Relaxed structures: Cmcm ScSi(001) on Pm-3m YPt3(111)

6 cells of ScSi(001) on 4 of YPt3(111), with [010] along [1-21]; the film is strained by +1.3% and −3.3% in the plane and +1.5% along its normal. The learned potential PET-MAD placed the film on the substrate, for up to three pairs of terminations. DFT then relaxed up to 6 Å on each side of the interface, with the rest of the substrate held and the rest of the film rigid, and the same atoms of each slab alone.

The interface (60 Pt, 42 Sc, 42 Si and 20 Y atoms), relaxed in r2SCAN+rVV10:
164
Lattice="0 10.014 0 -11.5632 0 0 0 0 36" pbc="T T F"
Y -5.784 3.342 6.508
Y -0.003 3.342 6.508
Y -8.675 8.349 6.508
Y -2.893 8.349 6.508
Pt -10.128 0.833 6.734
Pt -7.216 0.832 6.734
Pt -4.346 0.833 6.734
Pt -1.435 0.832 6.734
Pt -8.674 3.358 6.736
Pt -2.893 3.358 6.736
Pt -10.107 5.839 6.734
Pt -7.237 5.84 6.734
Pt -4.325 5.839 6.734
Pt -1.456 5.84 6.734
Pt -5.783 8.365 6.736
Pt -0.002 8.365 6.736
Y -5.781 0.002 9.047
Y 0 0.002 9.047
Pt -10.137 2.517 9.039
Pt -7.209 2.518 9.039
Pt -4.356 2.517 9.039
Pt -1.427 2.518 9.039
Y -8.672 5.009 9.047
Pt -5.782 4.988 9.039
Y -2.89 5.009 9.047
Pt 0 4.988 9.039
Pt -10.1 7.525 9.039
Pt -7.247 7.524 9.039
Pt -4.318 7.525 9.039
Pt -1.465 7.524 9.039
Pt -8.673 9.995 9.039
Pt -2.891 9.995 9.039
Y -8.672 1.669 11.389
Pt -5.782 1.669 11.389
Y -2.891 1.669 11.389
Pt 0 1.669 11.389
Pt -10.118 4.173 11.389
Pt -7.227 4.173 11.389
Pt -4.336 4.173 11.389
Pt -1.445 4.173 11.389
Pt -8.672 6.676 11.389
Y -5.782 6.676 11.389
Pt -2.891 6.676 11.389
Y 0 6.676 11.389
Pt -10.118 9.18 11.389
Pt -7.227 9.18 11.389
Pt -4.336 9.18 11.389
Pt -1.445 9.18 11.389
Pt -7.185 0.813 13.726
Pt -10.124 0.867 13.736
Y -5.81 3.334 13.665
Pt -2.91 3.295 13.72
Pt -7.269 5.82 13.726
Pt -4.329 5.874 13.736
Pt -11.543 8.302 13.72
Y -8.644 8.341 13.665
Pt -4.31 0.839 13.754
Pt -1.448 0.848 13.754
Pt -8.728 3.328 13.757
Pt -10.144 5.846 13.754
Pt -1.442 5.855 13.753
Pt -5.726 8.335 13.757
Y -0.045 3.363 13.941
Y -2.845 8.37 13.941
Y -2.951 4.879 15.913
Y -11.501 9.886 15.913
Pt -7.274 2.429 16.057
Pt -4.563 2.486 16.148
Y -8.755 4.905 16.06
Pt -5.875 5.002 16.052
Pt -7.178 7.436 16.057
Pt -9.89 7.493 16.149
Y -5.697 9.912 16.06
Pt -8.577 10.008 16.052
Pt -1.928 2.059 16.239
Pt -0.96 7.065 16.238
Pt -10.064 2.304 16.325
Pt -4.389 7.311 16.325
Pt -0.382 4.375 17.342
Pt -2.508 9.379 17.34
Si -6.144 3.486 17.948
Si -8.307 8.493 17.949
Sc -8.269 1.408 18.319
Sc -6.183 6.415 18.319
Sc -4.066 1.364 18.444
Si -10.013 3.573 18.41
Si -2.373 3.566 18.383
Sc -10.384 6.372 18.445
Si -4.439 8.58 18.411
Si -0.516 8.573 18.383
Sc -0.501 1.487 18.461
Sc -2.386 6.494 18.461
Si -6.232 2.053 20.101
Si -8.219 7.06 20.101
Sc -8.127 4.276 20.177
Sc -4.347 4.265 20.169
Sc -10.105 9.273 20.169
Sc -6.324 9.283 20.177
Si -10.095 2.074 20.265
Si -2.352 2.135 20.323
Sc -0.465 4.296 20.336
Si -4.356 7.081 20.265
Si -0.536 7.143 20.323
Sc -2.423 9.303 20.337
Si -6.249 3.649 22.041
Si -8.202 8.656 22.041
Sc -8.151 1.431 22.054
Sc -4.36 1.444 22.062
Sc -0.457 1.455 22.114
Si -10.07 3.662 22.093
Si -2.433 3.693 22.117
Sc -6.301 6.438 22.054
Sc -10.092 6.451 22.062
Sc -2.431 6.462 22.114
Si -4.381 8.668 22.093
Si -0.456 8.7 22.118
Si -10.117 2.047 23.945
Si -6.262 2.047 23.945
Si -2.408 2.047 23.945
Sc -8.189 4.252 23.945
Sc -4.335 4.252 23.945
Sc -0.48 4.252 23.945
Si -8.189 7.054 23.945
Si -4.335 7.054 23.945
Si -0.48 7.054 23.945
Sc -10.117 9.259 23.945
Sc -6.262 9.259 23.945
Sc -2.408 9.259 23.945
Sc -8.189 1.385 25.778
Sc -4.335 1.385 25.778
Sc -0.48 1.385 25.778
Si -10.117 3.605 25.78
Si -6.262 3.605 25.78
Si -2.408 3.605 25.78
Sc -10.116 6.392 25.778
Sc -6.262 6.392 25.778
Sc -2.408 6.392 25.778
Si -8.189 8.612 25.78
Si -4.335 8.612 25.78
Si -0.481 8.612 25.78
Si -10.116 2.036 27.633
Si -6.262 2.036 27.633
Si -2.407 2.036 27.633
Si -8.189 7.043 27.633
Si -4.335 7.043 27.633
Si -0.48 7.043 27.633
Sc -8.188 4.233 27.667
Sc -4.334 4.233 27.667
Sc -0.479 4.233 27.667
Sc -10.116 9.24 27.667
Sc -6.261 9.24 27.667
Sc -2.407 9.24 27.667
Sc -8.19 1.428 29.445
Sc -4.335 1.428 29.445
Sc -0.481 1.428 29.445
Sc -10.117 6.435 29.445
Sc -6.262 6.435 29.445
Sc -2.408 6.435 29.445
Si -10.116 3.428 29.551
Si -6.261 3.428 29.551
Si -2.407 3.428 29.551
Si -8.188 8.435 29.551
Si -4.334 8.435 29.551
Si -0.479 8.435 29.551

The strained slab of Cmcm ScSi(001) alone (42 Sc and 42 Si atoms), relaxed in r2SCAN+rVV10:
84
Lattice="0 10.014 0 -11.5632 0 0 0 0 25.6" pbc="T T F"
Si -10.116 3.463 7.133
Si -6.261 3.463 7.133
Si -2.407 3.463 7.133
Si -8.189 8.47 7.133
Si -4.334 8.47 7.133
Si -0.48 8.47 7.134
Sc -8.188 1.457 7.254
Sc -4.334 1.457 7.254
Sc -0.48 1.457 7.254
Sc -10.116 6.464 7.254
Sc -6.261 6.464 7.254
Sc -2.407 6.464 7.254
Sc -8.188 4.251 9.04
Sc -4.334 4.251 9.04
Sc -0.48 4.251 9.04
Sc -10.116 9.258 9.04
Sc -6.261 9.258 9.04
Sc -2.407 9.258 9.04
Si -10.116 2.089 9.058
Si -6.261 2.089 9.058
Si -2.407 2.089 9.058
Si -8.188 7.096 9.058
Si -4.334 7.096 9.058
Si -0.48 7.096 9.058
Sc -8.188 1.441 10.931
Sc -4.334 1.441 10.931
Sc -0.48 1.441 10.931
Si -10.116 3.674 10.94
Si -6.261 3.674 10.94
Si -2.407 3.674 10.94
Sc -10.116 6.448 10.931
Sc -6.261 6.448 10.931
Sc -2.407 6.448 10.931
Si -8.188 8.681 10.94
Si -4.334 8.681 10.94
Si -0.48 8.681 10.94
Si -10.116 2.075 12.802
Si -6.261 2.075 12.802
Si -2.407 2.075 12.802
Sc -8.189 4.281 12.802
Sc -4.334 4.281 12.802
Sc -0.48 4.281 12.802
Si -8.188 7.082 12.802
Si -4.334 7.082 12.802
Si -0.48 7.082 12.802
Sc -10.116 9.288 12.802
Sc -6.261 9.288 12.802
Sc -2.407 9.288 12.802
Sc -8.188 1.413 14.635
Sc -4.334 1.413 14.635
Sc -0.48 1.413 14.635
Si -10.116 3.633 14.637
Si -6.261 3.633 14.637
Si -2.407 3.633 14.637
Sc -10.116 6.42 14.635
Sc -6.261 6.42 14.635
Sc -2.407 6.42 14.635
Si -8.189 8.64 14.637
Si -4.334 8.64 14.637
Si -0.48 8.64 14.637
Si -10.115 2.065 16.489
Si -6.261 2.065 16.489
Si -2.406 2.065 16.489
Sc -8.188 4.261 16.523
Sc -4.333 4.261 16.523
Sc -0.479 4.261 16.523
Si -8.188 7.072 16.489
Si -4.334 7.072 16.489
Si -0.479 7.072 16.489
Sc -10.115 9.268 16.523
Sc -6.26 9.268 16.523
Sc -2.406 9.268 16.523
Sc -8.189 1.457 18.301
Sc -4.334 1.457 18.301
Sc -0.48 1.457 18.301
Sc -10.116 6.464 18.301
Sc -6.262 6.464 18.301
Sc -2.407 6.464 18.301
Si -10.115 3.457 18.408
Si -6.26 3.457 18.408
Si -2.406 3.457 18.408
Si -8.188 8.464 18.408
Si -4.333 8.464 18.408
Si -0.479 8.464 18.408
